Relaxed surfaces of Y3CuO (Cmcm)

Miller indices refer to the conventional cell with roughly a = 3.6 Å, b = 12.1 Å, c = 9.4 Å. A slab's termination, or an adsorbate's site, needn't be the most stable one. Unless it was free, the lattice is the bulk crystal's, which may come from another functional.

A (010) slab (4 Cu, 4 O and 12 Y atoms, net moment 1.6 μB), relaxed in r2SCAN with the first 8 atoms held:
20
Lattice="3.594 0 0 0 9.4065 0 0 0 26.6049" pbc="T T F"
Cu 0 2.352 11.452
Cu 1.797 7.055 11.475
Y 0 5.304 12.926
Y 0 8.805 12.926
Y 1.797 2.352 13.679
O 1.797 0 14.478
O 1.797 4.703 14.478
Y 1.797 7.055 15.278
Y 0 2.352 7.846
O 0 0.142 8.702
O 0 4.562 8.702
Y 0 7.055 9.138
Y 1.797 0.551 9.995
Y 1.797 4.152 9.995
Y 0 0.598 16.045
Y 0 4.105 16.045
Cu 1.797 2.352 17.534
Cu 0 7.055 17.63
Y 1.797 5.223 18.821
Y 1.797 8.887 18.821

A (041) slab (16 Cu, 16 O and 48 Y atoms, net moment 0.8 μB), relaxed in r2SCAN:
80
Lattice="3.594 0 0 0 39.5107 0 0 0 26.7826" pbc="T T F"
Y 1.797 4.354 8.076
Y 0 24.132 8.108
O 0 39.095 8.144
Cu 1.797 7.417 8.486
Cu 0 27.164 8.502
Y 1.797 0.715 8.605
Y 0 20.634 9
Y 0 9.765 9.112
Y 1.797 12.861 9.135
Y 1.797 29.519 9.092
Y 0 32.607 9.126
Y 1.797 17.343 9.175
Y 0 37.241 9.272
O 1.797 15.142 9.479
O 0 34.879 9.465
Cu 0 2.974 9.702
Cu 1.797 22.759 9.778
Y 0 6.39 10.316
Y 1.797 26.124 10.32
O 1.797 10.772 10.416
O 0 30.522 10.424
Y 1.797 34.772 10.921
Y 0 15.008 10.979
Cu 0 18.408 11.157
Cu 1.797 38.072 11.199
Y 1.797 3.788 11.829
Y 0 11.735 11.784
Y 1.797 31.5 11.791
Y 1.797 8.75 11.916
Y 0 28.521 11.901
Y 0 0.748 11.963
O 1.797 6.307 11.994
Y 0 23.575 11.954
O 0 26.069 12.015
Y 1.797 20.573 12.143
Cu 1.797 13.8 12.825
Cu 0 33.571 12.811
Y 1.797 17.274 13.173
Y 0 36.966 13.183
O 1.797 1.806 13.278
O 0 21.629 13.504
Y 0 6.161 13.609
Y 1.797 25.98 13.6
Cu 0 9.635 13.958
Cu 1.797 29.375 13.972
Y 0 2.862 14.639
O 0 17.128 14.789
Y 1.797 22.687 14.82
O 1.797 36.877 14.768
Y 1.797 39.37 14.828
Y 0 14.685 14.867
Y 1.797 34.424 14.882
Y 1.797 11.7 14.998
Y 0 19.647 14.953
Y 0 31.445 14.992
Cu 1.797 5.027 15.626
Cu 0 24.874 15.584
Y 1.797 8.427 15.803
Y 0 28.174 15.862
O 0 12.663 16.366
O 1.797 32.424 16.359
Y 1.797 17.045 16.466
Y 0 36.822 16.462
Cu 0 0.676 17.004
Cu 1.797 20.461 17.08
O 0 8.293 17.304
O 1.797 28.067 17.318
Y 1.797 25.705 17.51
Y 0 6.092 17.607
Y 0 10.574 17.648
Y 1.797 13.67 17.67
Y 1.797 30.338 17.657
Y 0 33.427 17.69
Y 1.797 2.801 17.783
Y 0 22.72 18.178
Cu 0 16.018 18.297
Cu 1.797 35.782 18.281
O 1.797 23.851 18.639
Y 0 19.081 18.706
Y 1.797 38.814 18.674

A (023) slab (16 Cu, 16 O and 48 Y atoms, net moment 9.3 μB), relaxed in r2SCAN:
80
Lattice="3.594 0 0 0 40.773 0 0 0 26.4271" pbc="T T F"
O 0 38.692 7.969
Y 1.797 39.733 8.589
Cu 1.797 34.768 8.693
Cu 0 14.299 8.765
Y 0 25.483 8.753
Y 0 29.296 8.832
Y 1.797 5.04 8.888
Y 1.797 8.838 8.934
O 1.797 30.974 8.948
O 0 10.506 9.054
Y 0 19.48 9.091
Y 0 32.563 9.129
Y 1.797 12.104 9.238
Y 1.797 22.611 9.295
Y 0 36.955 9.258
Y 0 2.165 9.402
Y 1.797 16.448 9.387
Cu 1.797 27.331 9.817
Cu 0 6.881 9.923
O 0 23.741 10.448
O 1.797 3.234 10.515
Cu 0 40.286 10.959
Cu 1.797 19.77 11.217
Y 1.797 30.681 11.419
Y 0 10.197 11.531
Y 1.797 34.84 11.461
Y 0 14.336 11.554
Y 1.797 24.776 11.744
O 0 36.524 11.716
O 1.797 16.025 11.811
Y 0 4.261 11.868
Y 1.797 38.203 11.893
Y 0 27.857 11.954
Y 1.797 7.363 12.057
Y 0 17.629 12.064
Y 0 21.882 12.165
Y 1.797 1.324 12.297
Cu 0 32.766 12.307
Cu 1.797 12.27 12.42
O 1.797 28.971 13.158
O 0 8.471 13.269
Cu 0 25.171 14.007
Cu 1.797 4.675 14.121
Y 0 36.118 14.13
Y 1.797 15.559 14.262
Y 1.797 19.812 14.363
Y 0 30.078 14.37
Y 1.797 9.584 14.473
Y 0 40.011 14.534
O 0 21.417 14.617
Y 1.797 33.18 14.559
O 1.797 0.917 14.711
Y 0 12.665 14.683
Y 1.797 23.106 14.873
Y 1.797 27.244 14.896
Y 0 2.601 14.967
Y 0 6.76 15.008
Cu 0 17.671 15.21
Cu 1.797 37.928 15.468
O 0 34.207 15.912
O 1.797 13.7 15.979
Cu 1.797 30.56 16.504
Cu 0 10.11 16.61
Y 0 20.993 17.041
Y 1.797 35.276 17.025
Y 0 14.83 17.132
Y 1.797 0.487 17.169
Y 0 25.337 17.189
Y 1.797 4.878 17.298
Y 1.797 17.961 17.336
O 1.797 26.935 17.373
O 0 6.468 17.479
Y 0 28.604 17.493
Y 0 32.401 17.539
Y 1.797 8.146 17.595
Cu 0 2.673 17.734
Y 1.797 11.958 17.674
Cu 1.797 23.142 17.662
Y 0 38.481 17.838
O 1.797 39.522 18.458
